Relaxed crystal structures

BaErCuS3 (Cmcm), relaxed in r2SCAN+rVV10:
{"group": "Cmcm", "cell": {"a": 3.966, "b": 13.429, "c": 10.089}, "sites": [["Ba", "4c", 0, 0.2564, 0.25], ["Er", "4a", 0, 0, 0], ["Cu", "4c", 0, 0.533, 0.25], ["S", "4c", 0, 0.9355, 0.25], ["S", "8f", 0, 0.3685, 0.5613]]}
